Relaxed crystal structures

WBeB (P63/mmc), relaxed in PBEsol:
{"group": "P6_3/mmc", "cell": {"a": 3.209, "c": 6.157}, "sites": [["W", "2a", 0, 0, 0], ["Be", "2c", "1/3", "2/3", 0.25], ["B", "2d", "1/3", "2/3", 0.75]]}

WBeB (I41md), relaxed in PBEsol:
{"group": "I4_1md", "cell": {"a": 3.142, "c": 11.136}, "sites": [["W", "4a", 0, 0, 0], ["Be", "4a", 0, 0, 0.4156], ["B", "4a", 0, 0, 0.5809]]}

W3Be2B2 (Imm2), relaxed in r2SCAN:
{"group": "Imm2", "cell": {"a": 3.185, "b": 3.142, "c": 14.159}, "sites": [["W", "2b", 0, 0.5, 0], ["W", "2a", 0, 0, 0.6879], ["W", "2a", 0, 0, 0.3099], ["B", "2b", 0, 0.5, 0.564], ["Be", "2b", 0, 0.5, 0.4337], ["Be", "2a", 0, 0, 0.1351], ["B", "2a", 0, 0, 0.8598]]}

W2BeB3 (Pmm2), relaxed in PBEsol:
{"group": "Pmm2", "cell": {"a": 3.147, "b": 3.12, "c": 5.443}, "sites": [["W", "1a", 0, 0, 0], ["W", "1c", 0.5, 0, 0.5172], ["Be", "1b", 0, 0.5, 0.3392], ["B", "1b", 0, 0.5, 0.6802], ["B", "1d", 0.5, 0.5, 0.8407], ["B", "1d", 0.5, 0.5, 0.1624]]}

NbW2B4 (Immm), relaxed in r2SCAN:
{"group": "Immm", "cell": {"a": 3.095, "b": 3.21, "c": 13.869}, "sites": [["Nb", "2d", 0.5, 0, 0.5], ["W", "4i", 0, 0, 0.3139], ["B", "4j", 0.5, 0, 0.0662], ["B", "4i", 0, 0, 0.136]]}

TiW2B4 (Immm), relaxed in PBEsol:
{"group": "Immm", "cell": {"a": 3.063, "b": 3.156, "c": 13.663}, "sites": [["Ti", "2d", 0.5, 0, 0.5], ["W", "4i", 0, 0, 0.3135], ["B", "4j", 0.5, 0, 0.0638], ["B", "4i", 0, 0, 0.1325]]}

ZrW2B4 (Immm), relaxed in PBEsol:
{"group": "Immm", "cell": {"a": 3.124, "b": 3.276, "c": 13.835}, "sites": [["Zr", "2d", 0.5, 0, 0.5], ["W", "4i", 0, 0, 0.3118], ["B", "4j", 0.5, 0, 0.0685], ["B", "4i", 0, 0, 0.1377]]}

W5SiB2 (I4/mcm), relaxed in r2SCAN:
{"group": "I4/mcm", "cell": {"a": 6.054, "c": 10.994}, "sites": [["W", "4c", 0, 0, 0], ["W", "16l", 0.1611, 0.6611, 0.1406], ["Si", "4a", 0, 0, 0.25], ["B", "8h", 0.3731, 0.8731, 0]]}
